Relaxed structures from a DFT study of these cases:
- Sn on In's site with added H near the interface of amorphous HfO2 on amorphous In3GaZn2O8
- Sn on In's site near the interface of amorphous HfO2 on amorphous In3GaZn2O8

They can include metastable forms and reference structures, such as a clean host or a free molecule. Learned potentials proposed many of the starting structures, and made any amorphous part.

A periodic cell (Ga10HHf40In29O160SnZn20, charge +2), relaxed in r2SCAN:
261
Lattice="11 0 0 0 11 0 0 0 26.6804" pbc="T T T"
O 4.338 5.726 0.336
In 1.721 9.247 0.278
O 5.07 10.994 0.528
Ga 0.829 4.074 0.747
O 3.468 8.249 0.739
O 10.501 5.384 0.914
In 9.62 1.823 0.954
Zn 5.054 1.869 1.071
O 0.404 7.771 1.139
O 6.978 5.288 1.438
Zn 6.902 7.387 1.438
O 7.418 9.636 1.488
O 8.851 7.33 1.619
In 9.618 9.382 1.802
O 0.561 2.608 1.916
O 0.703 10.192 1.929
In 1.858 0.942 2.011
O 1.928 5.026 2.01
In 4.852 9.49 1.971
In 3.649 6.487 2.115
Zn 7.208 0.403 2.26
In 8.865 5.24 2.321
O 3.55 2.152 2.398
Ga 0.724 6.44 2.415
O 9.225 0.395 2.485
O 6.377 2.248 2.538
Zn 5.905 4.104 2.472
O 9.109 3.179 2.764
O 5.375 7.591 2.777
O 3.128 10.401 2.959
Zn 3.001 3.774 3.297
O 2.112 7.303 3.324
O 4.571 5.001 3.495
O 5.792 10.681 3.554
O 10.507 5.863 3.671
In 1.563 9.222 3.738
Zn 4.28 0.877 3.786
O 10.28 9.074 3.909
Zn 7.728 2.387 3.964
In 10.96 3.405 3.956
O 0.681 1.281 4.233
O 7.879 5.604 4.228
In 9.952 0.121 4.508
In 9.229 7.356 4.635
In 5.761 6.559 4.662
O 1.845 3.826 4.84
O 7.273 8.06 4.923
O 8.011 0.659 4.962
In 6.636 9.919 5.331
O 3.515 1.369 5.438
O 9.775 3.639 5.645
O 7.041 3.056 5.68
Ga 8.064 4.619 5.827
O 3.858 6.878 5.761
O 1.875 9.191 5.811
In 1.545 1.34 6.172
In 2.623 5.219 6.182
O 6.292 5.454 6.346
O 4.742 9.69 6.39
O 10.7 0.093 6.515
O 9.891 7.934 6.524
Ga 3.379 8.427 6.606
Ga 4.236 0.419 6.841
Zn 5.471 3.554 6.847
Zn 0.283 9.208 6.902
In 7.628 1.404 6.964
O 7.474 10.326 7.217
O 5.557 1.539 7.412
O 8.767 5.308 7.443
O 0.997 5.537 7.395
O 3.791 4.178 7.51
In 10.546 4 7.64
O 2.703 0.39 7.841
O 0.836 2.312 7.929
Ga 9.12 7.054 7.887
O 9.064 2.307 8.119
Zn 6.458 6.028 8.131
O 2.93 8.084 8.437
In 10.364 0.603 8.56
O 6.338 4.034 8.785
O 7.566 7.574 8.774
O 0.514 9.727 8.82
Zn 1.443 6.689 8.874
In 7.013 9.721 9.11
O 10.414 6.987 9.231
Zn 2.136 2.035 9.339
Zn 5.382 1.294 9.404
In 2.62 9.956 9.436
In 4.333 4.458 9.541
O 4.851 10.369 9.642
O 7.244 1.06 9.676
In 8.019 3.374 9.726
O 5.369 6.373 9.749
O 10.044 4.264 9.778
O 9.089 10.019 9.764
O 3.99 2.455 9.891
Ga 10.445 8.729 10.105
O 2.659 5.753 10.177
O 10.448 1.161 10.553
O 2.292 0.522 10.733
In 3.864 7.37 10.7
Ga 9.824 5.93 10.783
O 1.077 8.046 10.867
In 7.043 7.097 11.026
O 6.552 9.097 11.132
In 8.506 0.581 11.242
O 1.656 3.03 11.157
O 8.043 5.309 11.183
O 9.226 7.741 11.342
In 10.603 3.056 11.54
O 3.394 9.116 11.625
Ga 5.056 10.137 11.6
O 8.47 2.706 11.712
Zn 0.796 0.432 11.904
In 3.553 1.974 11.934
O 4.052 4.131 12.033
In 2.046 4.878 12.028
O 5.391 0.908 12.237
O 10.884 5.239 12.164
O 5.317 6.83 12.451
O 0.055 9.852 12.733
Sn 1.382 8.315 12.807
Zn 8.075 4.225 12.901
O 8.085 10.71 13.039
In 9.176 8.836 13.147
O 10.802 1.632 13.173
Ga 4.998 5.164 13.195
O 2.394 6.589 13.285
O 2.556 1.019 13.56
O 5.168 9.858 13.631
O 6.401 4.155 13.76
O 10.771 7.494 13.836
O 1.315 3.987 13.935
O 7.723 7.686 14.005
Zn 5.851 8.047 13.95
Hf 6.325 0.438 14.222
O 9.271 4.535 14.387
Hf 0.023 5.59 14.38
H 0.432 10.335 14.431
Zn 3.384 10.418 14.368
Zn 9.664 0.923 14.606
O 2.253 8.798 14.6
Hf 1.211 2.169 14.663
O 4.304 5.327 14.935
O 5.188 1.955 15.069
Hf 3.129 6.982 15.338
O 0.341 10.773 15.304
O 8.037 0.475 15.4
Zn 8.264 6.747 15.561
O 4.881 7.989 15.647
O 10.489 2.408 15.713
Hf 5.815 3.929 15.743
O 1.5 5.898 15.878
O 5.773 10.758 16.128
O 2.453 2.42 16.231
O 9.994 5.977 16.217
O 7.49 2.843 16.347
O 3.025 10.779 16.282
Hf 9.266 3.885 16.437
O 6.927 5.489 16.363
Hf 4.322 1.241 16.848
Hf 1.393 9.67 16.813
O 7.637 7.98 17.028
O 2.466 7.912 17.234
Hf 5.795 8.953 17.191
Hf 7.793 0.964 17.338
O 4.662 3.422 17.317
O 10.779 8.297 17.4
O 0.127 4.145 17.598
Hf 0.609 6.412 17.679
O 9.485 10.729 17.674
Hf 2.011 3.343 17.931
O 8.629 4.698 18.19
O 5.936 1.3 18.293
O 9.221 2.128 18.252
Hf 7.071 6.05 18.343
O 5.295 7.413 18.418
Hf 9.018 8.847 18.352
O 4.482 9.931 18.511
O 7.211 10.064 18.497
O 1.282 10.67 18.506
O 3.355 1.906 18.678
O 2.176 5.215 18.714
O 0.88 2.147 19.117
Hf 10.461 0.599 19.269
O 5.976 4.837 19.328
Hf 5.239 3.025 19.446
Hf 3.646 8.183 19.448
Hf 10.037 3.716 19.45
O 10.67 5.902 19.51
O 8.331 7.223 19.49
O 1.517 7.753 19.747
O 10.008 9.515 20.003
Hf 5.894 10.728 20.035
Hf 2.498 0.709 20.122
O 6.827 2.444 20.493
O 4.512 1.053 20.731
O 9.806 1.979 20.717
O 8.688 4.537 20.718
Hf 1.529 5.808 20.657
O 3.636 6.577 20.669
O 2.713 9.748 20.765
O 5.065 9.048 20.903
O 0.623 0.214 21.022
O 0.482 4.015 21.032
O 4.293 3.702 21.142
Hf 9.284 6.375 21.158
Hf 0.7 9.098 21.211
O 7.322 10.655 21.379
O 2.29 1.953 21.733
O 0.103 7.003 21.877
Hf 7.494 3.482 21.997
Hf 0.302 2.168 22.109
O 8.017 7.63 22.101
Hf 4.403 5.5 22.239
O 6.416 5.201 22.395
O 2.256 5.65 22.544
Hf 3.898 9.148 22.627
Hf 4.152 2.162 22.667
Hf 8.199 9.542 22.682
O 1.96 8.576 22.837
O 10.215 9.41 22.803
O 4.193 0.046 23.127
O 8.867 5.381 23.083
O 6.194 2.361 23.25
O 8.905 2.621 23.28
O 4.806 7.377 23.28
O 4.03 4.055 23.63
O 0.593 0.683 23.736
O 0.443 3.267 23.827
Hf 7.26 6.591 23.816
Hf 1.351 6.873 23.845
O 7.272 8.652 24.28
O 8.613 10.928 24.267
O 3.214 1.845 24.574
Hf 9.723 4.212 24.554
Hf 7.519 1.708 24.693
Hf 10.505 10.25 24.706
O 6.13 0.192 24.933
O 10.93 5.913 24.915
O 3.748 9.201 24.867
O 5.753 5.792 25.003
O 2.803 6.303 25.06
Hf 4.124 0.125 25.278
Hf 1.174 1.891 25.284
O 0.583 8.503 25.253
O 8.044 3.51 25.5
O 8.403 6.259 25.506
Hf 3.858 4.301 25.605
Hf 4.485 7.375 25.605
Hf 7.274 9.887 26.092
O 10.845 0.558 26.22
O 10.595 3.115 26.2
O 9.285 9.144 26.232
O 5.3 3.131 26.341
O 2.167 3.507 26.295
Zn 6.754 4.683 26.31
Hf 10.03 7.111 26.364
O 2.383 0.307 26.522
O 6.038 8.281 26.574
O 7.916 0.96 26.66

A periodic cell (Ga10HHf40In29O160SnZn20, charge +2), relaxed in r2SCAN:
261
Lattice="11 0 0 0 11 0 0 0 26.6804" pbc="T T T"
O 4.345 5.728 0.337
In 1.723 9.242 0.274
O 5.076 10.995 0.522
Ga 0.829 4.075 0.746
O 3.472 8.248 0.733
O 10.499 5.382 0.913
In 9.621 1.824 0.955
Zn 5.061 1.867 1.077
O 0.406 7.769 1.138
O 6.987 5.287 1.433
Zn 6.901 7.379 1.434
O 7.413 9.642 1.487
O 8.85 7.329 1.609
In 9.609 9.382 1.797
O 0.568 2.606 1.915
O 0.692 10.199 1.911
In 1.864 0.943 1.99
O 1.933 5.035 1.992
In 4.857 9.491 1.964
In 3.649 6.493 2.116
Zn 7.205 0.407 2.268
In 8.869 5.239 2.327
O 3.556 2.147 2.399
Ga 0.724 6.438 2.415
O 9.219 0.396 2.481
O 6.393 2.256 2.529
Zn 5.91 4.108 2.468
O 9.118 3.177 2.765
O 5.378 7.593 2.771
O 3.123 10.399 2.934
Zn 3.007 3.778 3.276
O 2.107 7.311 3.32
O 4.577 5.004 3.488
O 5.779 10.689 3.549
O 10.501 5.874 3.669
In 1.541 9.23 3.704
Zn 4.253 0.863 3.799
O 10.264 9.074 3.899
Zn 7.729 2.403 3.968
In 10.968 3.385 3.964
O 0.674 1.268 4.241
O 7.874 5.6 4.233
In 9.935 0.118 4.502
In 9.223 7.355 4.633
In 5.759 6.562 4.66
O 1.846 3.865 4.799
O 7.272 8.066 4.909
O 7.996 0.665 4.957
In 6.626 9.921 5.321
O 3.492 1.348 5.455
O 9.768 3.626 5.639
O 7.033 3.066 5.686
O 3.839 6.893 5.714
Ga 8.064 4.623 5.839
O 1.855 9.269 5.768
In 1.528 1.224 6.188
In 2.617 5.228 6.159
O 6.296 5.48 6.361
O 4.735 9.689 6.369
O 10.658 0.061 6.511
O 9.891 7.903 6.529
Ga 3.346 8.447 6.549
Ga 4.236 0.41 6.856
Zn 5.472 3.568 6.852
Zn 0.281 9.182 6.899
In 7.619 1.402 6.96
O 7.457 10.324 7.212
O 5.549 1.549 7.41
O 0.999 5.503 7.395
O 3.795 4.209 7.499
O 8.777 5.275 7.458
In 10.558 3.965 7.633
O 2.713 0.344 7.872
O 0.831 2.26 7.925
Ga 9.127 7.017 7.894
O 9.062 2.298 8.114
Zn 6.401 6.049 8.154
O 2.843 8.085 8.325
In 10.343 0.582 8.56
O 6.321 4.059 8.797
Zn 1.48 6.683 8.844
O 7.566 7.552 8.777
O 0.492 9.724 8.805
In 6.992 9.7 9.098
O 10.428 6.969 9.238
Zn 2.15 1.957 9.317
Zn 5.375 1.294 9.399
In 4.306 4.47 9.531
In 2.625 9.861 9.466
O 4.881 10.363 9.635
O 7.24 1.092 9.668
In 8.009 3.37 9.715
O 10.048 4.242 9.778
O 5.327 6.399 9.806
O 9.062 10.005 9.755
O 3.981 2.456 9.883
Ga 10.435 8.723 10.082
O 2.635 5.751 10.202
O 10.437 1.121 10.56
O 2.3 0.473 10.73
Ga 9.833 5.909 10.78
O 1.091 8.132 10.862
In 7.059 7.091 11.005
In 3.866 7.233 11.014
In 8.479 0.568 11.232
O 1.655 2.986 11.164
O 8.052 5.301 11.188
O 6.585 9.093 11.152
O 9.244 7.732 11.343
In 10.596 3.023 11.519
O 3.433 9.118 11.627
Ga 5.081 10.128 11.589
O 8.467 2.694 11.707
Zn 0.796 0.41 11.898
In 3.551 1.947 11.92
O 4.052 4.124 12.041
In 2.029 4.831 12.038
O 5.397 0.896 12.24
O 10.882 5.214 12.17
O 5.407 6.781 12.527
Sn 1.371 8.315 12.813
O 0.057 9.86 12.8
Zn 8.065 4.202 12.896
O 8.093 10.715 13.045
In 9.185 8.836 13.142
O 10.817 1.627 13.171
Ga 5.011 5.107 13.232
O 2.541 6.638 13.152
O 2.567 1.006 13.562
O 5.19 9.847 13.646
O 6.405 4.091 13.787
O 10.795 7.45 13.813
O 1.325 3.988 13.95
O 7.765 7.7 14.047
Zn 5.9 8.053 13.99
Hf 6.334 0.433 14.229
O 9.24 4.514 14.4
Hf 10.989 5.55 14.382
H 0.437 10.346 14.444
Zn 3.396 10.405 14.359
Zn 9.668 0.923 14.59
O 2.26 8.779 14.596
Hf 1.219 2.152 14.665
O 4.303 5.307 14.954
O 5.185 1.935 15.093
Hf 3.152 6.987 15.334
O 0.372 10.789 15.32
O 8.052 0.477 15.402
Zn 8.272 6.731 15.587
O 10.495 2.408 15.704
O 4.898 7.979 15.664
Hf 5.815 3.908 15.775
O 1.498 5.922 15.83
O 5.805 10.748 16.146
O 2.455 2.385 16.239
O 9.996 5.954 16.223
O 3.052 10.742 16.28
O 7.484 2.829 16.374
O 6.923 5.479 16.375
Hf 9.265 3.861 16.452
Hf 1.406 9.659 16.819
Hf 4.329 1.209 16.864
O 7.648 7.967 17.044
O 2.48 7.893 17.226
Hf 5.811 8.946 17.21
Hf 7.801 0.945 17.343
O 4.643 3.41 17.336
O 10.792 8.283 17.398
O 0.15 4.136 17.59
Hf 0.628 6.394 17.664
O 9.495 10.716 17.678
Hf 2.037 3.329 17.933
O 9.24 2.123 18.241
O 8.643 4.692 18.197
O 5.947 1.288 18.305
Hf 7.08 6.042 18.355
O 5.31 7.407 18.436
Hf 9.036 8.834 18.359
O 4.494 9.929 18.518
O 7.225 10.053 18.511
O 1.297 10.662 18.508
O 3.365 1.882 18.687
O 2.19 5.211 18.702
O 0.894 2.142 19.119
Hf 10.475 0.593 19.268
O 5.985 4.822 19.329
Hf 10.057 3.711 19.45
Hf 5.246 3.012 19.458
O 10.687 5.899 19.503
O 8.344 7.214 19.498
Hf 3.661 8.179 19.462
O 1.537 7.753 19.752
O 10.022 9.507 20.006
Hf 5.907 10.727 20.047
Hf 2.507 0.702 20.135
O 6.839 2.436 20.497
O 4.523 1.052 20.741
O 9.818 1.974 20.711
O 8.704 4.528 20.717
Hf 1.543 5.805 20.652
O 3.65 6.566 20.668
O 2.726 9.745 20.776
O 5.077 9.045 20.911
O 0.63 0.209 21.024
O 0.495 4.012 21.03
O 4.298 3.698 21.147
Hf 9.297 6.367 21.161
Hf 0.711 9.092 21.217
O 7.337 10.655 21.385
O 2.297 1.95 21.74
O 0.115 6.998 21.874
Hf 7.506 3.481 21.998
Hf 0.307 2.164 22.112
O 8.03 7.622 22.102
Hf 4.411 5.496 22.247
O 6.424 5.198 22.392
O 2.264 5.646 22.542
Hf 3.907 9.146 22.636
Hf 4.16 2.161 22.674
Hf 8.211 9.534 22.683
O 1.969 8.57 22.842
O 10.227 9.403 22.805
O 4.198 0.045 23.13
O 8.874 5.374 23.08
O 6.202 2.361 23.249
O 8.918 2.615 23.276
O 4.813 7.373 23.281
O 4.037 4.053 23.636
O 0.598 0.682 23.734
O 0.451 3.267 23.827
Hf 7.267 6.587 23.816
Hf 1.357 6.866 23.846
O 7.278 8.648 24.278
O 8.622 10.924 24.263
O 3.22 1.844 24.577
Hf 9.729 4.211 24.556
Hf 7.529 1.702 24.688
Hf 10.511 10.248 24.708
O 6.137 0.19 24.928
O 10.937 5.91 24.917
O 3.757 9.199 24.867
O 5.76 5.789 25.003
O 2.809 6.298 25.059
Hf 4.13 0.124 25.279
Hf 1.178 1.891 25.283
O 0.586 8.5 25.252
O 8.047 3.507 25.492
O 8.411 6.253 25.5
Hf 3.861 4.3 25.611
Hf 4.492 7.372 25.606
Hf 7.277 9.888 26.09
O 10.848 0.56 26.216
O 10.598 3.115 26.2
O 9.287 9.144 26.23
O 5.302 3.131 26.347
O 2.17 3.502 26.298
Zn 6.758 4.675 26.308
Hf 10.033 7.109 26.365
O 2.385 0.303 26.517
O 6.044 8.28 26.57
O 7.924 0.959 26.652

A periodic cell (Ga10HHf40In29O160SnZn20, charge +1, net moment 1 μB), relaxed in r2SCAN:
261
Lattice="11 0 0 0 11 0 0 0 26.6804" pbc="T T T"
O 4.332 5.717 0.322
In 1.725 9.247 0.277
O 5.074 10.98 0.508
Ga 0.825 4.072 0.739
O 3.474 8.241 0.722
In 9.613 1.82 0.947
O 10.493 5.375 0.891
Zn 5.056 1.856 1.064
O 0.414 7.754 1.12
O 6.972 5.28 1.427
Zn 6.901 7.382 1.429
O 7.42 9.633 1.475
O 8.852 7.323 1.584
In 9.621 9.373 1.798
O 0.549 2.605 1.895
O 0.704 10.18 1.917
In 1.84 0.941 2.044
O 1.925 5.017 2.007
In 4.848 9.486 1.968
In 3.653 6.475 2.108
Zn 7.218 0.382 2.294
In 8.863 5.239 2.309
O 3.545 2.15 2.381
Ga 0.729 6.439 2.411
O 9.229 0.388 2.475
O 6.369 2.229 2.535
Zn 5.914 4.092 2.48
O 9.099 3.175 2.743
O 5.378 7.583 2.76
O 3.131 10.397 2.954
Zn 3.001 3.763 3.308
O 2.119 7.303 3.312
O 4.569 4.992 3.486
O 5.793 10.662 3.552
O 10.508 5.851 3.658
Zn 4.299 0.882 3.767
In 1.568 9.218 3.751
In 10.95 3.409 3.945
O 10.283 9.06 3.897
Zn 7.733 2.386 3.96
O 0.694 1.276 4.2
O 7.874 5.597 4.212
In 9.963 0.112 4.506
In 9.234 7.348 4.645
In 5.761 6.555 4.656
O 8.016 0.653 4.95
O 1.841 3.792 4.858
O 7.274 8.051 4.919
In 6.645 9.91 5.34
O 3.534 1.385 5.416
O 9.765 3.637 5.637
O 7.032 3.052 5.669
Ga 8.056 4.618 5.819
O 3.867 6.869 5.763
O 1.887 9.166 5.822
In 1.557 1.41 6.148
In 2.623 5.213 6.185
O 6.29 5.446 6.342
O 4.747 9.691 6.397
O 10.726 0.116 6.504
O 9.891 7.956 6.526
Ga 3.396 8.417 6.611
Ga 4.239 0.427 6.818
Zn 5.466 3.55 6.846
Zn 0.29 9.226 6.898
In 7.632 1.406 6.953
O 7.489 10.328 7.221
O 5.561 1.536 7.415
O 8.765 5.325 7.428
O 0.986 5.549 7.379
O 3.782 4.164 7.517
In 10.535 4.011 7.636
O 2.707 0.427 7.821
O 0.837 2.336 7.93
Ga 9.118 7.07 7.884
O 9.058 2.316 8.12
Zn 6.472 6.026 8.126
In 10.371 0.618 8.55
O 2.948 8.089 8.462
O 6.341 4.038 8.783
O 7.565 7.582 8.776
O 0.52 9.736 8.82
Zn 1.422 6.677 8.873
In 7.025 9.726 9.116
O 10.408 6.992 9.229
Zn 2.141 2.067 9.337
Zn 5.376 1.279 9.398
In 2.613 10.001 9.402
In 4.342 4.46 9.544
O 7.238 1.052 9.686
In 8.016 3.373 9.733
O 5.376 6.376 9.743
O 4.828 10.355 9.662
O 10.04 4.274 9.78
O 9.101 10.023 9.772
O 4.001 2.455 9.897
Ga 10.453 8.732 10.108
O 2.661 5.755 10.163
O 10.452 1.173 10.547
In 3.843 7.431 10.572
O 2.297 0.536 10.734
Ga 9.821 5.938 10.788
O 1.075 8.029 10.867
In 7.032 7.102 11.031
O 6.557 9.111 11.143
In 8.513 0.582 11.242
O 1.663 3.042 11.159
O 8.041 5.315 11.191
O 9.226 7.744 11.345
In 10.609 3.066 11.535
Ga 5.047 10.129 11.616
O 8.475 2.707 11.72
O 3.382 9.095 11.676
Zn 0.793 0.435 11.89
In 3.56 1.978 11.937
O 4.058 4.133 12.039
In 2.058 4.896 12.017
O 10.891 5.246 12.166
O 5.394 0.904 12.25
O 5.327 6.837 12.455
O 0.083 9.857 12.736
Sn 1.425 8.329 12.798
Zn 8.088 4.234 12.902
In 9.198 8.838 13.147
O 8.106 10.72 13.05
O 10.812 1.637 13.169
Ga 5.011 5.175 13.186
O 2.362 6.574 13.329
O 2.57 1.024 13.57
O 5.179 9.857 13.647
O 6.41 4.158 13.759
O 10.794 7.511 13.841
O 1.326 3.991 13.936
Zn 5.861 8.041 13.946
O 7.739 7.706 14.021
Hf 6.336 0.438 14.216
O 9.288 4.553 14.386
Hf 0.052 5.609 14.374
H 0.436 10.334 14.421
Zn 3.393 10.419 14.368
Zn 9.671 0.917 14.594
O 2.267 8.799 14.621
Hf 1.217 2.175 14.653
O 4.318 5.327 14.935
O 5.202 1.959 15.071
Hf 3.14 6.977 15.343
O 0.348 10.768 15.298
O 8.046 0.484 15.403
Zn 8.284 6.748 15.557
O 10.493 2.405 15.71
Hf 5.825 3.934 15.736
O 4.893 7.986 15.65
O 1.52 5.89 15.898
O 5.786 10.764 16.133
O 2.46 2.42 16.228
O 10.014 5.986 16.218
O 7.503 2.852 16.347
O 3.037 10.783 16.286
Hf 9.282 3.89 16.423
O 6.937 5.496 16.356
Hf 4.332 1.246 16.842
Hf 1.407 9.669 16.8
O 7.646 7.98 17.029
O 2.481 7.914 17.248
Hf 5.805 8.954 17.185
Hf 7.799 0.969 17.334
O 4.668 3.426 17.313
O 10.79 8.302 17.398
O 0.135 4.143 17.596
Hf 0.618 6.416 17.682
O 9.491 10.73 17.668
Hf 2.02 3.345 17.924
O 8.64 4.699 18.18
O 5.943 1.304 18.291
O 9.229 2.125 18.253
Hf 7.083 6.051 18.335
Hf 9.026 8.85 18.345
O 5.305 7.415 18.417
O 4.491 9.931 18.508
O 7.22 10.066 18.496
O 1.289 10.671 18.496
O 3.363 1.909 18.674
O 2.184 5.213 18.716
O 0.889 2.145 19.111
Hf 10.469 0.598 19.261
O 5.983 4.841 19.318
Hf 5.246 3.03 19.44
Hf 10.044 3.713 19.443
Hf 3.647 8.182 19.432
O 10.676 5.897 19.507
O 8.343 7.223 19.484
O 1.515 7.748 19.741
O 10.012 9.518 19.999
Hf 5.899 10.727 20.029
Hf 2.504 0.708 20.112
O 6.833 2.451 20.487
O 4.518 1.054 20.724
O 9.814 1.975 20.712
O 8.69 4.534 20.704
Hf 1.534 5.805 20.653
O 3.64 6.582 20.663
O 2.72 9.745 20.752
O 5.074 9.05 20.897
O 0.631 0.211 21.014
O 0.485 4.013 21.027
O 4.293 3.705 21.131
Hf 9.289 6.37 21.153
Hf 0.706 9.096 21.204
O 7.329 10.658 21.372
O 2.295 1.953 21.723
O 0.106 7 21.872
Hf 7.502 3.486 21.993
Hf 0.307 2.164 22.106
O 8.023 7.626 22.091
Hf 4.406 5.502 22.232
O 6.418 5.201 22.383
O 2.261 5.649 22.536
Hf 3.906 9.144 22.617
Hf 4.156 2.161 22.659
Hf 8.207 9.539 22.671
O 1.967 8.574 22.824
O 10.224 9.406 22.793
O 4.189 0.045 23.114
O 8.865 5.371 23.068
O 6.196 2.361 23.235
O 8.913 2.617 23.269
O 4.815 7.373 23.267
O 4.034 4.054 23.618
O 0.597 0.682 23.728
O 0.449 3.266 23.817
Hf 7.26 6.59 23.809
Hf 1.353 6.874 23.839
O 8.62 10.927 24.247
O 7.277 8.653 24.264
Hf 9.727 4.208 24.547
O 3.22 1.848 24.564
Hf 7.523 1.701 24.68
Hf 10.508 10.246 24.701
O 6.131 0.189 24.914
O 10.932 5.911 24.899
O 3.759 9.196 24.851
O 5.755 5.785 24.993
O 2.806 6.3 25.044
O 0.589 8.501 25.241
Hf 4.123 0.121 25.269
Hf 1.177 1.883 25.284
O 8.038 3.51 25.479
O 8.408 6.254 25.485
Hf 3.858 4.291 25.594
Hf 4.488 7.37 25.6
Hf 7.273 9.888 26.084
O 10.844 0.551 26.21
O 10.591 3.106 26.182
O 9.285 9.141 26.213
O 5.298 3.118 26.326
O 2.16 3.511 26.28
Zn 6.747 4.671 26.303
Hf 10.03 7.109 26.353
O 2.382 0.304 26.501
O 7.92 0.957 26.635
O 6.049 8.269 26.552
